Relaxed crystal structures

CeY2Fe9 (R-3m), relaxed in r2SCAN:
{"group": "R-3m", "cell": {"a": 5.151, "c": 24.832}, "sites": [["Ce", "3a", 0, 0, 0], ["Y", "6c", 0, 0, 0.1418], ["Fe", "3b", 0, 0, 0.5], ["Fe", "6c", 0, 0, 0.3324], ["Fe", "18h", 0.4986, 0.5014, 0.0819]]}

Hf4Fe7Co (P-3m1), relaxed in r2SCAN:
{"group": "P-3m1", "cell": {"a": 4.977, "c": 8.09}, "sites": [["Hf", "2d", "1/3", "2/3", 0.0606], ["Hf", "2d", "1/3", "2/3", 0.4388], ["Co", "1a", 0, 0, 0], ["Fe", "1b", 0, 0, 0.5], ["Fe", "6i", 0.8324, 0.1676, 0.2484]]}

Sc2Hf2Fe5Co3 (P-6m2), relaxed in r2SCAN:
{"group": "P-6m2", "cell": {"a": 4.974, "c": 7.99}, "sites": [["Sc", "2h", "1/3", "2/3", 0.1855], ["Hf", "2i", "2/3", "1/3", 0.3089], ["Fe", "2g", 0, 0, 0.2418], ["Co", "3j", 0.8295, 0.1705, 0], ["Fe", "3k", 0.167, 0.833, 0.5]]}

Hf4Fe7Co (P-62m), relaxed in r2SCAN:
{"group": "P-62m", "cell": {"a": 8.613, "c": 8.111}, "sites": [["Hf", "2e", 0, 0, 0.1889], ["Hf", "4h", "1/3", "2/3", 0.19], ["Hf", "6i", 0.3332, 0, 0.3118], ["Fe", "6i", 0.6658, 0, 0.2494], ["Co", "3f", 0.4991, 0, 0], ["Fe", "6j", 0.1655, 0.3352, 0], ["Fe", "3g", 0.8344, 0, 0.5], ["Fe", "6k", 0.5013, 0.3342, 0.5]]}

LuFe3 (R-3m), relaxed in r2SCAN:
{"group": "R-3m", "cell": {"a": 5.097, "c": 24.063}, "sites": [["Lu", "3a", 0, 0, 0], ["Lu", "6c", 0, 0, 0.1425], ["Fe", "3b", 0, 0, 0.5], ["Fe", "6c", 0, 0, 0.3329], ["Fe", "18h", 0.4997, 0.5003, 0.0813]]}

Lu2Fe9B (P6/mmm), relaxed in r2SCAN:
{"group": "P6/mmm", "cell": {"a": 5.011, "c": 14.966}, "sites": [["Lu", "1a", 0, 0, 0], ["Lu", "2e", 0, 0, 0.2356], ["Lu", "1b", 0, 0, 0.5], ["B", "2c", "1/3", "2/3", 0], ["Fe", "6i", 0.5, 0, 0.1003], ["Fe", "4h", "1/3", "2/3", 0.2335], ["Fe", "6i", 0.5, 0, 0.3675], ["Fe", "2d", "1/3", "2/3", 0.5]]}

Lu2Fe9Ga (P-6m2), relaxed in r2SCAN:
{"group": "P-6m2", "cell": {"a": 5.023, "c": 8.045}, "sites": [["Lu", "1a", 0, 0, 0], ["Lu", "1b", 0, 0, 0.5], ["Ga", "1c", "1/3", "2/3", 0], ["Fe", "1e", "2/3", "1/3", 0], ["Fe", "1d", "1/3", "2/3", 0.5], ["Fe", "1f", "2/3", "1/3", 0.5], ["Fe", "6n", 0.5017, 0.4983, 0.2536]]}

ScZrTa2Fe8 (P3m1), relaxed in r2SCAN:
{"group": "P3m1", "cell": {"a": 4.933, "c": 8.032}, "sites": [["Ta", "1b", "1/3", "2/3", 0.064], ["Ta", "1b", "1/3", "2/3", 0.4353], ["Sc", "1c", "2/3", "1/3", 0.5573], ["Zr", "1c", "2/3", "1/3", 0.9374], ["Fe", "1a", 0, 0, -0.0007], ["Fe", "1a", 0, 0, 0.4985], ["Fe", "3d", 0.8318, 0.1682, 0.2489], ["Fe", "3d", 0.1682, 0.8318, 0.7479]]}

Sc2TaWFe8 (P3m1), relaxed in r2SCAN:
{"group": "P3m1", "cell": {"a": 4.905, "c": 7.96}, "sites": [["W", "1b", "1/3", "2/3", 0.066], ["Ta", "1b", "1/3", "2/3", 0.4271], ["Sc", "1c", "2/3", "1/3", 0.5604], ["Sc", "1c", "2/3", "1/3", 0.9409], ["Fe", "1a", 0, 0, -0.0004], ["Fe", "1a", 0, 0, 0.5001], ["Fe", "3d", 0.8313, 0.1687, 0.2483], ["Fe", "3d", 0.1688, 0.8312, 0.7511]]}

Hf2ZrTaFe8 (P3m1), relaxed in r2SCAN:
{"group": "P3m1", "cell": {"a": 4.963, "c": 8.095}, "sites": [["Ta", "1b", "1/3", "2/3", 0.063], ["Hf", "1b", "1/3", "2/3", 0.4373], ["Hf", "1c", "2/3", "1/3", 0.5624], ["Zr", "1c", "2/3", "1/3", 0.9429], ["Fe", "1a", 0, 0, 0.0028], ["Fe", "1a", 0, 0, 0.5023], ["Fe", "3d", 0.8323, 0.1677, 0.2508], ["Fe", "3d", 0.168, 0.832, 0.7534]]}
